Relaxed surfaces of BaGe3 (P63/mmc)

Miller indices refer to the conventional cell with roughly a = 6.8 Å, c = 5.0 Å. A slab's termination, or an adsorbate's site, needn't be the most stable one. Unless it was free, the lattice is the bulk crystal's, which may come from another functional.

A (10-11) slab (6 Ba and 18 Ge atoms), relaxed in r2SCAN:
24
Lattice="6.8493 0 0 3.4247 7.843 0 0 0 26.4748" pbc="T T F"
Ge 5.573 6.77 7.997
Ge 8.125 6.77 7.997
Ba 6.849 1.472 9.24
Ge 3.425 1.005 9.26
Ge 6.849 5.001 9.313
Ba 3.425 4.587 9.818
Ge 5.558 7.065 10.78
Ge 8.141 7.065 10.78
Ge 2.118 2.083 11.846
Ge 4.731 2.083 11.846
Ba 6.849 4.635 13.002
Ge 3.425 4.139 13.19
Ge 3.425 0.316 13.285
Ba 3.425 7.663 13.473
Ge 2.118 2.372 14.629
Ge 4.731 2.372 14.629
Ge 4.716 5.234 15.695
Ge 8.982 5.234 15.695
Ba 6.849 7.711 16.657
Ba 6.849 2.983 17.234
Ge 3.425 3.45 17.215
Ge 3.425 7.297 17.162
Ge 4.701 5.528 18.477
Ge 8.998 5.528 18.477

A (0001) slab (6 Ba and 18 Ge atoms), relaxed in r2SCAN:
24
Lattice="6.8493 0 0 -3.4247 5.9317 0 0 0 28.6278" pbc="T T F"
Ge 1.275 0.736 8.139
Ge 5.574 0.736 8.139
Ge 3.425 4.459 8.139
Ba 0 3.954 8.216
Ge 0 1.513 10.507
Ge -2.114 5.175 10.507
Ge 2.114 5.175 10.507
Ba 3.425 1.977 10.699
Ba 0 3.954 13
Ge 1.302 0.752 13.137
Ge 5.547 0.752 13.137
Ge 3.425 4.428 13.137
Ge 0 1.503 15.49
Ge -2.123 5.18 15.49
Ge 2.123 5.18 15.49
Ba 3.425 1.977 15.628
Ba 0 3.954 17.929
Ge 1.31 0.756 18.12
Ge 5.539 0.756 18.12
Ge 3.425 4.419 18.12
Ba 3.425 1.977 20.412
Ge 0 1.472 20.489
Ge -2.15 5.196 20.489
Ge 2.15 5.196 20.489

A (10-10) slab (6 Ba and 18 Ge atoms), relaxed in r2SCAN:
24
Lattice="5.1311 0 0 0 6.8493 0 0 0 31.6178" pbc="T T F"
Ba 1.283 0 8.063
Ge 1.283 3.425 8.274
Ge 3.848 2.151 9.024
Ge 3.848 4.698 9.024
Ge 1.283 2.137 10.573
Ge 1.283 4.712 10.573
Ge 3.848 3.425 11.335
Ba 3.848 0 11.837
Ba 1.283 3.425 13.805
Ge 1.283 0 14.3
Ge 3.848 1.306 15.064
Ge 3.848 5.544 15.064
Ge 1.283 1.306 16.554
Ge 1.283 5.544 16.554
Ge 3.848 0 17.318
Ba 3.848 3.425 17.813
Ba 1.283 0 19.78
Ge 1.283 3.425 20.283
Ge 3.848 2.137 21.045
Ge 3.848 4.712 21.045
Ge 1.283 2.151 22.594
Ge 1.283 4.698 22.594
Ge 3.848 3.425 23.344
Ba 3.848 0 23.555

A (11-22) slab (12 Ba and 36 Ge atoms), relaxed in r2SCAN:
48
Lattice="8.5581 0 0 0 11.8633 0 0 0 27.6111" pbc="T T F"
Ge 2.441 6.743 8.089
Ge 6.72 11.052 8.089
Ge 5.667 1.438 8.595
Ge 1.388 4.494 8.595
Ba 5.664 7.908 8.974
Ba 1.385 9.887 8.974
Ge 0.227 6.612 9.376
Ge 4.506 11.183 9.376
Ge 8.055 0.708 9.805
Ge 3.776 5.224 9.805
Ba 2.753 2.002 10.774
Ba 7.032 3.93 10.774
Ge 2.896 7.497 10.946
Ge 7.175 10.298 10.946
Ge 5.858 0.674 11.243
Ge 1.579 5.257 11.243
Ge 5.327 6.693 12.045
Ge 1.048 11.102 12.045
Ge 0.015 1.481 12.893
Ge 4.294 4.45 12.893
Ba 8.532 7.85 12.895
Ba 4.253 9.945 12.895
Ge 3.188 6.723 13.608
Ge 7.467 11.072 13.608
Ge 2.434 0.792 14.003
Ge 6.713 5.14 14.003
Ba 5.647 1.918 14.716
Ba 1.368 4.014 14.716
Ge 5.606 7.413 14.718
Ge 1.327 10.382 14.718
Ge 0.295 0.761 15.567
Ge 4.574 5.17 15.567
Ge 8.321 6.606 16.368
Ge 4.042 11.189 16.368
Ge 2.725 1.565 16.665
Ge 7.004 4.367 16.665
Ba 2.868 7.933 16.837
Ba 7.147 9.862 16.837
Ge 6.124 6.639 17.806
Ge 1.845 11.156 17.806
Ge 5.395 0.68 18.236
Ge 1.115 5.252 18.236
Ba 8.515 1.977 18.637
Ba 4.236 3.955 18.637
Ge 8.513 7.37 19.016
Ge 4.233 10.425 19.016
Ge 3.18 0.811 19.522
Ge 7.459 5.121 19.522

A (10-12) slab (10 Ba and 30 Ge atoms), relaxed in r2SCAN:
40
Lattice="6.8493 0 0 0 12.9254 0 0 0 28.1642" pbc="T T F"
Ge 2.162 9.979 8.088
Ge 4.687 9.979 8.088
Ge 3.425 7.903 8.869
Ba 0 7.414 9.2
Ge 3.425 11.605 9.95
Ba 0 12.025 10.019
Ge 1.278 4.39 10.358
Ge 5.571 4.39 10.358
Ge 2.137 9.458 10.825
Ge 4.712 9.458 10.825
Ge 0 2.366 11.175
Ba 3.425 1.881 11.499
Ba 3.425 6.508 12.236
Ge 0 5.984 12.297
Ge 2.127 11.829 12.705
Ge 4.723 11.829 12.705
Ge 1.309 3.917 13.184
Ge 5.54 3.917 13.184
Ba 0 9.211 13.603
Ge 3.425 9.726 13.559
Ge 3.425 0.459 14.605
Ba 0 0.973 14.561
Ge 1.309 6.267 14.98
Ge 5.54 6.267 14.98
Ge 2.127 11.281 15.459
Ge 4.723 11.281 15.459
Ba 3.425 3.676 15.928
Ge 0 4.2 15.867
Ba 3.425 8.304 16.665
Ge 0 7.819 16.99
Ge 2.137 0.726 17.339
Ge 4.712 0.726 17.339
Ge 1.278 5.794 17.806
Ge 5.571 5.794 17.806
Ba 0 11.085 18.145
Ge 3.425 11.505 18.214
Ba 0 2.77 18.964
Ge 3.425 2.281 19.295
Ge 2.162 0.206 20.076
Ge 4.687 0.206 20.076
